Relaxed structures from a DFT study of these cases:
- dicarbonyl(cyclopentadienyl)cobalt adsorbed on amorphous Si3N4 with 4.3 NH2 and 4.3 NH per nm²
- the reaction CoCp(CO)2 → Co(C5H5)(CO)* + CO (CoCp(CO)2 = dicarbonyl(cyclopentadienyl)cobalt) on amorphous Si3N4 with 4.3 NH2 and 4.3 NH per nm²
- the reaction CoCp(CO)2 → CoC7H5O2* (in which the surface's Si-N bond parts; CoCp(CO)2 = dicarbonyl(cyclopentadienyl)cobalt) on amorphous Si3N4 with 4.3 NH2 and 4.3 NH per nm²
- the reaction N-H* + CoCp(CO)2 → N-Co(CO)2* + CpH (CoCp(CO)2 = dicarbonyl(cyclopentadienyl)cobalt) on amorphous Si3N4 with 4.3 NH2 and 4.3 NH per nm²

They can include metastable forms and reference structures, such as a clean host or a free molecule. Learned potentials proposed many of the starting structures, and made any amorphous part.

A slab (H28N46Si31), relaxed in r2SCAN+rVV10 with the first 39 atoms held:
105
Lattice="10.7284 0 0 0.5929 10.8538 0 0 0 30" pbc="T T F"
H 2.188 4.547 6
H 5.754 2.33 6.18
H 10.494 4.26 6.169
H 3.997 7.335 6.398
H 6.981 8.052 6.418
H 3.483 2.948 6.589
H 6.258 10.457 6.727
H 5.228 4.858 6.786
Si 1.007 4.578 6.898
H 1.956 8.568 7.009
H 10.335 1.802 7.178
N 3.734 6.919 7.282
Si 5.192 1.868 7.478
N 3.711 2.662 7.536
N 8.811 6.255 7.483
H 2.967 10.382 7.474
N 5.474 0.144 7.553
H 8.732 0.884 7.606
H 11.187 8.916 7.608
N 0.959 6.191 7.706
Si 7.428 7.49 7.714
N 8.138 0.096 7.828
Si 4.791 5.75 7.882
Si 2.231 7.385 7.867
N 10.335 8.554 8.019
N 1.193 3.546 8.276
Si 10.277 6.88 8.401
N 3.258 10.443 8.433
Si 10.619 2.415 8.501
N 6.178 6.616 8.522
Si 6.696 0.455 8.708
N 6.376 2.136 8.84
Si 2.89 3.427 8.774
Si 9.291 9.658 8.783
Si 8.696 4.95 8.914
N 7.897 8.588 8.904
N 9.094 3.269 8.985
N 3.942 4.813 9.137
N 2.371 7.853 9.543
Si 2.254 0.796 9.613
N 0.534 1.143 9.567
Si 3.473 9.262 9.638
Si 7.493 3.032 9.843
N 9.795 5.968 9.787
N 7.275 4.749 9.897
N 3.074 2.262 9.996
N 4.974 8.64 9.99
Si 6.623 8.931 10.008
Si 6.407 6.202 10.218
N 7.101 10.533 10.34
N 9.649 10.517 10.304
Si 3.917 5.082 10.822
N 3.397 10.564 10.811
Si 10.521 0.266 10.902
Si 2 7.076 11.109
N 6.936 7.642 11.147
N 4.997 6.272 11.228
N 2.304 5.344 11.284
Si 10.057 5.75 11.448
N 7.773 2.462 11.466
Si 8.433 10.294 11.488
Si 3.638 2.436 11.624
N 4.631 3.776 11.61
Si 4.784 7.947 11.631
N 0.959 9.682 11.622
N 0.411 7.05 11.742
N 10.533 4.109 11.804
N 3.077 8.015 12.145
N 4.718 1.245 12.23
N 10.447 1.353 12.278
Si 9.426 2.79 12.27
N 8.965 8.82 12.314
Si 4.325 10.699 12.279
Si 1.456 4.26 12.397
Si 10.64 8.552 12.41
Si 6.428 1.739 12.527
H 5.05 4.044 12.491
N 8.75 6.037 12.512
N 2.205 2.682 12.581
Si 7.897 7.488 12.561
N 5.224 9.285 12.694
H 6.188 9.577 12.83
N 7.268 0.279 12.857
Si 2.132 9.352 12.855
H 8.523 5.276 13.145
Si 1.24 1.393 13.236
N 2.909 10.829 13.33
H 8.171 10.846 13.773
N 6.231 2.742 13.897
N 9.003 3.283 13.879
N 0.846 8.777 13.875
N 1.47 4.992 13.956
H 1.859 5.918 14.047
N 6.977 7.408 14.001
H 6.816 3.54 14.088
H 6.239 8.053 14.238
H 5.345 2.757 14.374
H 9.826 3.6 14.383
H 8.505 2.621 14.459
H 0.936 8.072 14.593
H 1.686 4.409 14.75
N 0.756 1.814 14.84
H 7.428 7.032 14.82
H 10.623 1.375 15.139
H 1.466 1.604 15.53

A slab (C2CoH27N46O2Si31), relaxed in r2SCAN+rVV10 with the first 39 atoms held:
109
Lattice="10.7284 0 0 0.5929 10.8538 0 0 0 30" pbc="T T F"
H 2.188 4.547 6
H 5.754 2.33 6.18
H 10.494 4.26 6.169
H 3.997 7.335 6.398
H 6.981 8.052 6.418
H 3.483 2.948 6.589
H 6.258 10.457 6.727
H 5.228 4.858 6.786
Si 1.007 4.578 6.898
H 1.956 8.568 7.009
H 10.335 1.802 7.178
N 3.734 6.919 7.282
Si 5.192 1.868 7.478
N 3.711 2.662 7.536
N 8.811 6.255 7.483
H 2.967 10.382 7.474
N 5.474 0.144 7.553
H 8.732 0.884 7.606
H 11.187 8.916 7.608
N 0.959 6.191 7.706
Si 7.428 7.49 7.714
N 8.138 0.096 7.828
Si 4.791 5.75 7.882
Si 2.231 7.385 7.867
N 10.335 8.554 8.019
N 1.193 3.546 8.276
Si 10.277 6.88 8.401
N 3.258 10.443 8.433
Si 10.619 2.415 8.501
N 6.178 6.616 8.522
Si 6.696 0.455 8.708
N 6.376 2.136 8.84
Si 2.89 3.427 8.774
Si 9.291 9.658 8.783
Si 8.696 4.95 8.914
N 7.897 8.588 8.904
N 9.094 3.269 8.985
N 3.942 4.813 9.137
N 2.371 7.853 9.543
Si 2.257 0.801 9.61
N 0.538 1.143 9.563
Si 3.464 9.264 9.645
Si 7.493 3.03 9.847
N 9.785 5.981 9.791
N 7.276 4.748 9.897
N 3.071 2.267 10.002
N 4.972 8.661 10.011
Si 6.623 8.936 9.999
Si 6.406 6.198 10.216
N 7.101 10.535 10.338
N 9.651 10.533 10.296
Si 3.909 5.07 10.822
N 3.404 10.569 10.81
Si 10.526 0.269 10.899
Si 2.003 7.07 11.113
N 4.993 6.258 11.212
N 6.898 7.656 11.154
N 2.296 5.338 11.278
N 7.769 2.458 11.469
Si 10.035 5.764 11.455
Si 8.439 10.308 11.482
Si 3.626 2.441 11.637
N 4.624 3.773 11.617
Si 4.806 7.923 11.623
N 0.964 9.676 11.604
N 10.513 4.123 11.8
N 0.415 7.044 11.759
N 3.093 8.025 12.13
N 4.715 1.245 12.234
N 10.447 1.356 12.272
Si 9.424 2.792 12.276
N 8.966 8.823 12.278
Si 4.309 10.718 12.283
Si 1.436 4.263 12.404
Si 10.636 8.557 12.403
Si 6.429 1.746 12.54
H 5.055 4.029 12.499
N 8.723 6.066 12.517
N 2.194 2.69 12.599
Si 7.864 7.526 12.58
H 6.218 9.612 12.736
Si 2.131 9.35 12.847
N 5.249 9.287 12.752
N 7.271 0.283 12.857
H 8.498 5.308 13.155
Si 1.227 1.391 13.253
N 2.907 10.83 13.317
H 8.083 10.774 13.773
N 6.218 2.785 13.87
N 9.025 3.279 13.891
N 0.84 8.801 13.863
N 1.413 4.952 13.978
N 6.931 7.624 13.995
H 6.888 3.485 14.145
H 1.492 5.954 14.068
H 9.846 3.654 14.361
H 8.599 2.589 14.496
H 5.404 2.723 14.459
Co 5.242 8.253 14.498
H 1.912 4.475 14.712
H 7.365 7.067 14.724
H 0.906 8.182 14.656
N 0.737 1.73 14.861
H 10.577 1.331 15.128
C 3.998 9.076 15.376
H 1.422 1.468 15.56
C 5.039 6.943 15.557
O 4.863 5.994 16.185
O 3.312 9.574 16.157

A slab (C2CoH27N46O2Si31), relaxed in r2SCAN+rVV10 with the first 39 atoms held:
109
Lattice="10.7284 0 0 0.5929 10.8538 0 0 0 30" pbc="T T F"
H 2.188 4.547 6
H 5.754 2.33 6.18
H 10.494 4.26 6.169
H 3.997 7.335 6.398
H 6.981 8.052 6.418
H 3.483 2.948 6.589
H 6.258 10.457 6.727
H 5.228 4.858 6.786
Si 1.007 4.578 6.898
H 1.956 8.568 7.009
H 10.335 1.802 7.178
N 3.734 6.919 7.282
Si 5.192 1.868 7.478
N 3.711 2.662 7.536
N 8.811 6.255 7.483
H 2.967 10.382 7.474
N 5.474 0.144 7.553
H 8.732 0.884 7.606
H 11.187 8.916 7.608
N 0.959 6.191 7.706
Si 7.428 7.49 7.714
N 8.138 0.096 7.828
Si 4.791 5.75 7.882
Si 2.231 7.385 7.867
N 10.335 8.554 8.019
N 1.193 3.546 8.276
Si 10.277 6.88 8.401
N 3.258 10.443 8.433
Si 10.619 2.415 8.501
N 6.178 6.616 8.522
Si 6.696 0.455 8.708
N 6.376 2.136 8.84
Si 2.89 3.427 8.774
Si 9.291 9.658 8.783
Si 8.696 4.95 8.914
N 7.897 8.588 8.904
N 9.094 3.269 8.985
N 3.942 4.813 9.137
N 2.371 7.853 9.543
Si 2.253 0.802 9.607
N 0.534 1.142 9.565
Si 3.462 9.264 9.644
Si 7.492 3.031 9.846
N 9.787 5.976 9.792
N 7.274 4.747 9.895
N 3.072 2.264 9.997
N 4.97 8.667 10.018
Si 6.623 8.934 9.995
Si 6.406 6.198 10.216
N 7.103 10.533 10.337
N 9.652 10.524 10.3
Si 3.908 5.074 10.823
N 3.39 10.569 10.807
Si 10.526 0.263 10.903
Si 2 7.076 11.119
N 6.904 7.654 11.144
N 4.992 6.261 11.213
N 2.297 5.345 11.285
N 7.768 2.457 11.468
Si 10.032 5.763 11.461
Si 8.44 10.306 11.486
Si 3.627 2.444 11.63
N 4.624 3.776 11.613
Si 4.812 7.923 11.63
N 0.957 9.67 11.615
N 10.512 4.121 11.814
N 0.407 7.049 11.755
N 4.709 1.246 12.23
N 3.099 8.02 12.153
N 10.447 1.352 12.276
Si 9.422 2.787 12.278
N 8.949 8.822 12.3
Si 4.298 10.724 12.272
Si 1.442 4.266 12.405
Si 10.624 8.553 12.414
Si 6.425 1.749 12.538
H 5.053 4.025 12.498
N 8.713 6.059 12.518
N 2.191 2.685 12.582
Si 7.845 7.515 12.586
H 6.222 9.665 12.583
N 5.271 9.31 12.722
N 7.283 0.297 12.857
Si 2.123 9.344 12.858
Si 1.23 1.395 13.246
H 8.492 5.299 13.153
N 2.898 10.824 13.314
H 8.018 10.742 13.769
N 6.197 2.79 13.863
N 9.006 3.256 13.896
N 0.835 8.787 13.874
N 1.457 4.981 13.967
N 6.841 7.532 13.956
H 1.768 5.934 14.069
H 6.883 3.46 14.169
H 9.821 3.625 14.38
H 8.59 2.544 14.483
H 5.401 2.686 14.471
H 0.904 8.126 14.633
Co 5.6 8.779 14.648
H 7.241 6.926 14.663
H 1.722 4.408 14.753
N 0.77 1.788 14.855
H 10.646 1.344 15.171
C 4.696 10.039 15.403
H 1.496 1.583 15.532
O 3.674 0.039 16.05
C 5.919 8.192 16.211
O 6.141 7.777 17.259

A slab (C7CoH33N46O2Si31), relaxed in r2SCAN+rVV10 with the first 39 atoms held:
120
Lattice="10.7284 0 0 0.5929 10.8538 0 0 0 30" pbc="T T F"
H 2.188 4.547 6
H 5.754 2.33 6.18
H 10.494 4.26 6.169
H 3.997 7.335 6.398
H 6.981 8.052 6.418
H 3.483 2.948 6.589
H 6.258 10.457 6.727
H 5.228 4.858 6.786
Si 1.007 4.578 6.898
H 1.956 8.568 7.009
H 10.335 1.802 7.178
N 3.734 6.919 7.282
Si 5.192 1.868 7.478
N 3.711 2.662 7.536
N 8.811 6.255 7.483
H 2.967 10.382 7.474
N 5.474 0.144 7.553
H 8.732 0.884 7.606
H 11.187 8.916 7.608
N 0.959 6.191 7.706
Si 7.428 7.49 7.714
N 8.138 0.096 7.828
Si 4.791 5.75 7.882
Si 2.231 7.385 7.867
N 10.335 8.554 8.019
N 1.193 3.546 8.276
Si 10.277 6.88 8.401
N 3.258 10.443 8.433
Si 10.619 2.415 8.501
N 6.178 6.616 8.522
Si 6.696 0.455 8.708
N 6.376 2.136 8.84
Si 2.89 3.427 8.774
Si 9.291 9.658 8.783
Si 8.696 4.95 8.914
N 7.897 8.588 8.904
N 9.094 3.269 8.985
N 3.942 4.813 9.137
N 2.371 7.853 9.543
Si 2.256 0.798 9.612
N 0.535 1.137 9.559
Si 3.48 9.262 9.636
Si 7.495 3.03 9.838
N 9.803 5.96 9.788
N 7.273 4.741 9.89
N 3.075 2.261 9.998
N 4.98 8.653 10.041
Si 6.644 8.913 10.037
Si 6.418 6.198 10.215
N 7.098 10.528 10.346
N 9.64 10.523 10.313
Si 3.913 5.094 10.821
N 3.405 10.562 10.809
Si 10.518 0.269 10.895
Si 1.964 7.063 11.105
N 7.026 7.588 11.094
N 5.002 6.282 11.232
N 2.287 5.34 11.264
N 7.785 2.463 11.457
Si 10.036 5.742 11.452
Si 8.42 10.333 11.509
Si 3.652 2.445 11.623
N 4.63 3.792 11.601
Si 4.717 7.934 11.638
N 0.951 9.677 11.605
N 10.528 4.11 11.829
N 11.109 7.052 11.763
N 4.74 1.257 12.225
N 3.036 7.986 12.154
Si 4.373 10.701 12.25
N 10.479 1.353 12.27
Si 9.43 2.772 12.275
Si 1.464 4.257 12.396
Si 10.619 8.572 12.418
N 8.94 8.851 12.355
Si 6.449 1.768 12.544
H 5.068 4.041 12.481
N 8.73 6.021 12.52
N 2.223 2.689 12.585
Si 7.894 7.493 12.551
N 5.269 9.268 12.648
Si 2.132 9.362 12.823
N 7.395 0.391 12.894
Si 1.266 1.394 13.227
H 8.543 5.273 13.181
N 2.94 10.818 13.316
H 5.221 9.117 13.653
H 7.899 10.693 13.735
N 6.191 2.819 13.863
N 8.992 3.215 13.9
N 0.85 8.808 13.873
N 1.607 4.976 13.957
N 6.989 7.401 14.02
H 1.215 5.898 14.079
H 6.854 3.516 14.157
H 8.513 2.483 14.414
H 5.318 2.816 14.363
H 9.838 3.431 14.42
H 6.738 8.248 14.508
H 0.952 8.105 14.591
H 1.396 4.381 14.746
H 7.39 6.753 14.685
N 0.768 1.821 14.828
H 3.827 7.673 14.827
H 10.712 1.282 15.175
H 1.518 1.782 15.506
O 3.896 1.599 15.792
C 3.909 8.064 15.832
H 2.28 9.58 15.945
C 4.118 0.494 16.031
O 7.855 10.137 16.291
C 3.081 9.046 16.437
C 6.72 9.952 16.369
Co 5.024 9.725 16.481
H 5.678 6.984 16.645
C 4.877 7.69 16.801
C 3.496 9.221 17.806
C 4.603 8.386 18.03
H 3.054 9.904 18.514
H 5.174 8.306 18.941

A slab (C7CoH33N46O2Si31), relaxed in r2SCAN+rVV10 with the first 39 atoms held:
120
Lattice="10.7284 0 0 0.5929 10.8538 0 0 0 30" pbc="T T F"
H 2.188 4.547 6
H 5.754 2.33 6.18
H 10.494 4.26 6.169
H 3.997 7.335 6.398
H 6.981 8.052 6.418
H 3.483 2.948 6.589
H 6.258 10.457 6.727
H 5.228 4.858 6.786
Si 1.007 4.578 6.898
H 1.956 8.568 7.009
H 10.335 1.802 7.178
N 3.734 6.919 7.282
Si 5.192 1.868 7.478
N 3.711 2.662 7.536
N 8.811 6.255 7.483
H 2.967 10.382 7.474
N 5.474 0.144 7.553
H 8.732 0.884 7.606
H 11.187 8.916 7.608
N 0.959 6.191 7.706
Si 7.428 7.49 7.714
N 8.138 0.096 7.828
Si 4.791 5.75 7.882
Si 2.231 7.385 7.867
N 10.335 8.554 8.019
N 1.193 3.546 8.275
Si 10.277 6.88 8.401
N 3.258 10.443 8.433
Si 10.619 2.415 8.501
N 6.178 6.616 8.522
Si 6.696 0.455 8.708
N 6.376 2.136 8.839
Si 2.89 3.427 8.774
Si 9.291 9.658 8.783
Si 8.696 4.95 8.914
N 7.897 8.588 8.904
N 9.094 3.269 8.985
N 3.942 4.813 9.137
N 2.371 7.853 9.543
Si 2.236 0.798 9.613
N 0.52 1.117 9.593
Si 3.472 9.264 9.632
Si 7.5 3.029 9.834
N 9.803 5.972 9.795
N 7.268 4.737 9.877
N 3.063 2.26 9.997
N 4.981 8.676 10.002
Si 6.64 8.92 10.021
Si 6.399 6.181 10.202
N 7.118 10.536 10.324
N 9.703 10.454 10.349
Si 3.89 5.108 10.818
N 3.354 10.551 10.817
Si 10.543 0.239 11.001
Si 1.962 7.095 11.118
N 6.964 7.581 11.082
N 4.985 6.287 11.212
N 2.271 5.374 11.271
N 7.81 2.467 11.45
Si 10.03 5.756 11.46
Si 8.41 10.34 11.493
Si 3.654 2.472 11.615
N 4.626 3.816 11.586
Si 4.755 7.946 11.601
N 11.105 7.084 11.797
N 10.534 4.14 11.854
N 0.88 9.691 12.012
N 3.069 8.019 12.1
N 4.768 1.286 12.176
Si 4.398 10.738 12.223
N 10.514 1.392 12.297
Si 9.451 2.796 12.29
N 8.826 8.845 12.286
Si 1.473 4.3 12.43
Si 6.469 1.793 12.526
H 5.068 4.046 12.472
N 8.673 6.014 12.477
Si 7.828 7.482 12.537
Si 10.474 8.513 12.509
N 2.243 2.737 12.597
N 5.285 9.304 12.588
N 7.408 0.41 12.884
Si 2.293 9.355 12.927
N 2.423 0.039 13.308
Si 1.311 1.436 13.251
H 8.629 5.367 13.258
H 5.439 9.117 13.571
H 7.859 10.697 13.709
N 6.191 2.89 13.805
N 9.012 3.199 13.925
N 1.611 5.022 13.975
N 6.995 7.491 14.042
H 1.344 5.983 14.13
H 6.946 3.434 14.195
N 10.464 8.412 14.278
H 8.622 2.414 14.437
H 5.406 2.757 14.422
H 9.853 3.467 14.43
O 1.917 8.674 14.404
H 6.851 6.618 14.525
H 7.12 8.237 14.71
H 9.556 8.428 14.718
H 1.436 4.451 14.789
N 0.834 1.842 14.86
C 0.755 8.737 15.094
H 0.139 1.218 15.262
H 1.621 1.844 15.499
H 3.177 10.423 16.193
O 8.6 9.434 16.675
H 3.125 7.821 16.829
Co 0.713 9.243 16.832
C 9.758 9.364 16.8
C 2.638 9.997 17.026
C 2.604 8.602 17.36
H 0.983 0.884 17.936
C 1.783 10.679 17.92
C 1.739 8.425 18.467
C 1.207 9.705 18.794
H 1.501 7.493 18.952
H 11.209 9.907 19.566
